Relaxed point defects in SnSr3S4 (I-43m)

Each is one defect in a periodic cell, named by the atoms that it adds and removes. Nearby atoms may have rearranged, and its site needn't be the most stable one. Unless it was free, the lattice is the bulk crystal's, which may come from another functional.

P in place of one S atom (PS31Sn8Sr24, charge +3), relaxed in r2SCAN:
64
Lattice="0 0 -12.0056 0 12.0056 0 12.0056 0 0" pbc="T T T"
S 10.53 1.376 -10.63
Sn 10.507 10.519 -10.566
S 4.483 1.498 -10.507
Sr 7.499 1.533 -10.474
S 1.468 4.488 -10.491
Sr 4.509 4.534 -10.475
S 7.53 4.523 -10.498
Sr 10.495 4.459 -10.477
Sr 1.503 7.524 -10.497
Sr 7.467 7.503 -10.482
S 4.487 7.555 -10.495
S 10.496 7.829 -10.547
S 1.202 10.544 -10.501
Sr 4.405 10.52 -10.526
S 7.827 10.532 -10.511
Sn 1.495 1.577 -10.431
S 10.492 10.539 -7.93
S 1.469 1.515 -7.519
Sr 4.508 1.532 -7.473
S 7.529 1.508 -7.484
Sr 10.495 1.53 -7.548
Sr 1.533 4.535 -7.471
S 4.537 4.539 -7.468
Sn 7.44 4.541 -7.466
S 10.503 4.491 -7.516
S 1.494 7.526 -7.503
Sn 4.495 7.502 -7.485
S 7.479 7.484 -7.48
Sr 10.479 7.483 -7.496
Sr 1.509 10.51 -7.501
S 4.483 10.509 -7.542
Sr 7.454 10.484 -7.501
Sr 1.503 1.511 -4.483
S 4.487 1.511 -4.451
Sr 7.467 1.525 -4.505
S 1.494 4.504 -4.48
Sn 4.495 4.522 -4.507
S 7.479 4.527 -4.523
Sr 10.479 4.511 -4.524
Sr 1.526 7.502 -4.505
S 4.527 7.482 -4.524
Sn 7.434 7.467 -4.54
S 10.494 7.522 -4.486
S 1.442 10.518 -4.48
Sr 4.5 10.487 -4.497
S 7.539 10.504 -4.529
Sr 10.493 10.48 -4.484
S 10.496 1.459 -4.179
Sn 10.507 1.44 -1.49
S 1.203 1.507 -1.464
Sr 4.406 1.481 -1.486
S 7.826 1.497 -1.476
S 10.492 4.073 -1.468
Sr 1.51 4.507 -1.496
S 4.484 4.465 -1.498
Sr 7.454 4.508 -1.522
S 1.443 7.528 -1.489
Sr 4.499 7.51 -1.519
S 7.539 7.478 -1.503
Sr 10.493 7.525 -1.527
Sn 1.402 10.525 -1.483
S 4.609 10.527 -1.48
Sr 7.512 10.475 -1.532
P 10.627 10.813 -1.194

P in place of one S atom (PS31Sn8Sr24, charge -1), relaxed in r2SCAN:
64
Lattice="0 0 -12.0056 0 12.0056 0 12.0056 0 0" pbc="T T T"
S 4.549 1.505 -10.49
Sr 7.524 1.498 -10.516
S 10.493 1.467 -10.517
S 1.506 4.548 -10.489
Sr 4.503 4.501 -10.478
S 7.513 4.51 -10.487
Sr 10.522 4.469 -10.512
Sr 1.499 7.523 -10.516
S 4.512 7.511 -10.488
Sr 7.506 7.504 -10.49
S 10.503 7.508 -10.503
S 1.471 10.491 -10.524
Sr 4.472 10.521 -10.51
S 7.512 10.502 -10.504
Sn 10.539 10.543 -10.505
Sn 1.499 1.5 -10.21
P 1.507 1.508 -7.631
Sr 4.519 1.519 -7.51
S 7.512 1.518 -7.495
Sr 10.506 1.496 -7.533
Sr 1.519 4.517 -7.51
S 4.538 4.539 -7.465
Sn 7.507 4.51 -7.493
S 10.46 4.516 -7.507
S 1.516 7.51 -7.495
Sn 4.514 7.506 -7.492
S 7.488 7.489 -7.484
Sr 10.49 7.498 -7.506
Sr 1.498 10.505 -7.535
S 4.517 10.461 -7.507
Sr 7.499 10.49 -7.505
S 10.485 10.484 -7.531
Sr 1.497 1.495 -4.602
S 4.516 1.531 -4.499
Sr 7.501 1.521 -4.495
S 10.494 1.502 -4.488
S 1.532 4.516 -4.5
Sn 4.497 4.495 -4.529
S 7.499 4.523 -4.519
Sr 10.5 4.501 -4.51
Sr 1.52 7.502 -4.495
S 4.523 7.498 -4.52
Sn 7.492 7.49 -4.511
S 10.484 7.505 -4.503
S 1.503 10.493 -4.493
Sr 4.501 10.499 -4.511
S 7.506 10.486 -4.502
Sr 10.516 10.513 -4.497
S 1.436 1.436 -1.686
Sr 4.439 1.496 -1.484
S 7.474 1.502 -1.506
Sn 10.606 1.478 -1.505
Sr 1.495 4.438 -1.486
S 4.494 4.493 -1.503
Sr 7.495 4.493 -1.516
S 10.505 4.488 -1.508
S 1.504 7.475 -1.505
Sr 4.493 7.494 -1.517
S 7.505 7.505 -1.52
Sr 10.524 7.521 -1.494
S 4.488 10.505 -1.507
Sr 7.522 10.523 -1.494
S 10.529 10.529 -1.499
Sn 1.481 10.601 -1.501

P in place of one S atom (PS31Sn8Sr24, charge +1), relaxed in r2SCAN:
64
Lattice="0 0 -12.0056 0 12.0056 0 12.0056 0 0" pbc="T T T"
S 10.442 1.515 -10.626
S 1.522 10.445 -10.624
Sr 7.508 1.514 -10.491
S 4.393 1.567 -10.486
S 1.569 4.39 -10.485
S 7.525 4.513 -10.497
Sr 10.488 4.498 -10.506
Sr 4.597 4.596 -10.455
Sr 1.514 7.51 -10.49
S 4.514 7.524 -10.499
Sr 7.516 7.513 -10.491
S 10.522 7.529 -10.501
Sr 4.502 10.486 -10.504
S 7.535 10.521 -10.502
Sn 10.484 10.488 -10.502
Sn 1.824 1.817 -10.335
P 1.509 1.509 -7.922
Sr 10.452 1.49 -7.617
Sr 1.492 10.45 -7.616
S 10.484 10.484 -7.552
Sr 4.569 1.523 -7.453
S 7.492 1.496 -7.512
S 10.479 4.515 -7.516
Sr 1.522 4.569 -7.452
Sn 7.518 4.553 -7.461
S 1.497 7.49 -7.512
Sn 4.556 7.513 -7.46
S 7.469 7.468 -7.491
Sr 10.475 7.502 -7.492
S 4.516 10.48 -7.516
Sr 7.501 10.472 -7.49
S 4.534 4.535 -7.449
Sr 1.472 1.471 -4.719
S 10.537 1.504 -4.635
S 1.505 10.536 -4.632
S 4.46 1.508 -4.474
Sr 7.537 1.505 -4.514
S 1.511 4.458 -4.472
Sn 4.548 4.549 -4.523
S 7.478 4.504 -4.523
Sr 10.483 4.481 -4.504
Sr 1.504 7.536 -4.513
S 4.503 7.474 -4.524
Sn 7.533 7.528 -4.483
S 10.474 7.506 -4.49
Sr 4.483 10.48 -4.506
S 7.508 10.477 -4.49
Sr 10.536 10.535 -4.491
Sr 4.503 1.499 -1.51
S 7.556 1.504 -1.477
Sr 1.5 4.502 -1.507
S 4.497 4.496 -1.481
Sr 7.506 4.52 -1.526
S 10.512 4.495 -1.48
Sr 4.521 7.504 -1.527
S 7.51 7.509 -1.527
Sr 10.502 7.524 -1.494
S 1.506 7.555 -1.477
S 4.493 10.511 -1.479
Sr 7.523 10.5 -1.497
S 10.518 10.52 -1.444
Sn 10.432 1.479 -1.308
Sn 1.484 10.436 -1.305
S 1.522 1.52 -0.755

P in place of one S atom (PS31Sn8Sr24, atomic moments summing to 0.6 μB), relaxed in r2SCAN:
64
Lattice="0 0 -12.0056 0 12.0056 0 12.0056 0 0" pbc="T T T"
S 4.421 1.504 -10.503
Sr 7.536 1.498 -10.521
S 10.617 1.472 -10.52
S 1.506 4.421 -10.502
Sr 4.511 4.511 -10.485
S 7.511 4.494 -10.495
Sr 10.513 4.482 -10.517
Sr 1.498 7.535 -10.521
S 4.496 7.51 -10.496
Sr 7.502 7.501 -10.501
S 10.512 7.516 -10.505
Sr 4.484 10.51 -10.516
S 7.519 10.512 -10.506
Sn 10.52 10.52 -10.507
S 1.474 10.616 -10.521
Sn 1.49 1.49 -10.161
P 1.507 1.507 -7.653
Sr 4.543 1.521 -7.498
S 7.513 1.508 -7.517
Sr 10.484 1.496 -7.516
Sr 1.521 4.543 -7.498
S 4.536 4.535 -7.473
Sn 7.506 4.527 -7.488
S 10.465 4.51 -7.513
S 1.508 7.512 -7.516
Sn 4.53 7.504 -7.487
S 7.479 7.479 -7.498
Sr 10.482 7.497 -7.503
Sr 1.498 10.483 -7.516
S 4.512 10.467 -7.513
Sr 7.498 10.481 -7.502
S 10.489 10.488 -7.538
Sr 1.502 1.501 -4.534
S 4.503 1.523 -4.506
Sr 7.5 1.519 -4.498
S 10.508 1.503 -4.479
S 1.524 4.503 -4.507
Sn 4.509 4.508 -4.534
S 7.492 4.521 -4.529
Sr 10.493 4.508 -4.512
Sr 1.519 7.5 -4.498
S 4.521 7.491 -4.53
Sn 7.494 7.493 -4.507
S 10.489 7.506 -4.504
S 1.504 10.507 -4.481
Sr 4.509 10.491 -4.513
S 7.507 10.49 -4.504
Sr 10.509 10.508 -4.499
S 1.442 1.442 -1.553
Sr 4.455 1.496 -1.501
S 7.483 1.503 -1.498
Sn 10.584 1.482 -1.523
Sr 1.496 4.454 -1.501
S 4.494 4.493 -1.507
Sr 7.496 4.498 -1.525
S 10.505 4.485 -1.511
S 1.504 7.484 -1.498
Sr 4.499 7.495 -1.526
S 7.506 7.506 -1.526
Sr 10.519 7.521 -1.5
S 4.484 10.505 -1.51
Sr 7.521 10.519 -1.502
S 10.531 10.532 -1.499
Sn 1.483 10.58 -1.52

P in place of one S atom (PS63Sn16Sr48, charge +2, atomic moments summing to 0.6 μB), relaxed in r2SCAN:
128
Lattice="-12.0056 -12.0056 0 -12.0056 0 -12.0056 0 -12.0056 -12.0056" pbc="T T T"
Sn -22.517 -22.533 -22.535
Sr -19.492 -19.505 -22.482
Sr -16.505 -16.514 -22.482
Sn -13.451 -13.49 -22.53
Sr -19.493 -22.487 -19.509
Sr -22.484 -19.508 -19.511
S -19.48 -19.482 -19.476
Sn -16.502 -19.509 -19.504
Sn -19.492 -16.527 -19.495
S -16.526 -16.532 -19.477
Sr -13.522 -16.517 -19.513
Sr -16.503 -13.529 -19.519
S -13.477 -13.503 -19.509
Sr -10.494 -13.504 -19.538
Sr -13.491 -10.506 -19.524
S -10.498 -10.522 -19.499
Sr -16.499 -22.492 -16.509
Sn -19.481 -19.489 -16.536
S -16.528 -19.482 -16.53
Sr -13.52 -19.511 -16.518
Sr -22.487 -16.515 -16.512
S -19.474 -16.542 -16.538
Sn -16.525 -16.544 -16.544
S -13.505 -16.508 -16.505
Sr -10.476 -16.519 -16.525
Sr -19.494 -13.528 -16.518
S -16.492 -13.516 -16.506
Sr -13.523 -13.524 -16.532
Sr -7.486 -13.53 -16.536
Sr -16.496 -10.482 -16.523
Sr -10.483 -10.485 -16.499
S -7.496 -10.504 -16.502
Sr -13.52 -7.502 -16.514
S -10.483 -7.511 -16.499
S -13.487 -10.515 -16.383
S -10.503 -13.498 -16.237
Sn -13.463 -22.521 -13.505
Sr -16.501 -19.522 -13.521
S -13.475 -19.523 -13.509
Sr -10.493 -19.549 -13.503
Sr -19.5 -16.517 -13.522
S -16.494 -16.512 -13.517
Sr -13.533 -16.529 -13.514
Sr -7.49 -16.531 -13.527
S -10.525 -16.206 -13.507
Sn -22.502 -13.519 -13.521
S -19.5 -13.5 -13.509
Sr -16.508 -13.542 -13.518
Sn -10.566 -13.484 -13.489
S -7.948 -13.489 -13.507
Sr -4.403 -13.508 -13.496
S -10.559 -10.705 -13.489
Sn -13.488 -10.605 -13.482
Sr -19.512 -10.508 -13.503
S -16.313 -10.542 -13.506
Sr -7.519 -10.471 -13.509
S -4.514 -10.538 -13.502
S -13.48 -7.636 -13.505
Sr -16.495 -7.499 -13.522
Sr -10.486 -7.544 -13.509
S -7.503 -7.509 -13.509
Sr -13.494 -4.505 -13.5
S -10.503 -4.506 -13.503
P -13.182 -13.317 -13.406
S -10.503 -13.485 -10.768
Sn -13.481 -13.488 -10.584
S -13.471 -10.525 -10.646
Sr -13.49 -19.532 -10.501
S -10.49 -19.509 -10.526
Sr -16.494 -16.514 -10.479
S -13.495 -16.494 -10.528
Sr -10.502 -16.496 -10.491
S -7.503 -16.502 -10.507
Sr -19.514 -13.503 -10.504
S -16.461 -13.51 -10.533
Sr -7.517 -13.507 -10.476
S -4.521 -13.509 -10.533
S -19.505 -10.505 -10.518
Sr -16.479 -10.51 -10.493
S -7.527 -10.498 -10.503
Sr -4.467 -10.511 -10.503
S -1.451 -10.542 -10.525
Sn -10.453 -10.447 -10.463
S -16.496 -7.51 -10.495
Sr -13.5 -7.526 -10.499
S -10.484 -7.549 -10.503
Sr -7.475 -7.491 -10.472
S -4.483 -7.511 -10.484
S -13.494 -4.5 -10.512
Sr -10.496 -4.484 -10.5
S -7.495 -4.497 -10.478
S -10.534 -1.471 -10.517
Sr -13.52 -16.495 -7.499
S -10.481 -16.496 -7.512
Sr -16.48 -13.527 -7.495
Sr -10.518 -13.508 -7.532
S -7.514 -13.514 -7.51
S -16.491 -10.491 -7.505
Sr -13.499 -10.524 -7.531
S -10.491 -10.505 -7.549
Sr -7.478 -10.479 -7.491
S -4.479 -10.496 -7.502
S -13.509 -7.517 -7.508
Sr -10.476 -7.491 -7.488
S -7.472 -7.475 -7.468
Sn -4.487 -7.493 -7.502
S -1.507 -7.508 -7.499
S -10.485 -4.484 -7.492
Sn -7.472 -4.517 -7.5
S -4.52 -4.527 -7.471
S -7.502 -1.512 -7.497
S -13.491 -13.504 -7.411
Sr -13.494 -13.509 -4.46
S -10.487 -13.505 -4.478
S -13.488 -10.502 -4.472
Sr -10.491 -10.504 -4.484
S -7.483 -10.484 -4.488
S -10.479 -7.491 -4.48
Sn -7.467 -7.486 -4.529
S -4.519 -7.479 -4.517
S -7.479 -4.519 -4.511
Sn -4.498 -4.521 -4.524
S -1.518 -4.516 -4.484
S -4.516 -1.519 -4.462
S -10.519 -10.525 -1.469
S -7.499 -7.503 -1.508
S -4.508 -4.485 -1.507
S -1.449 -1.49 -1.45
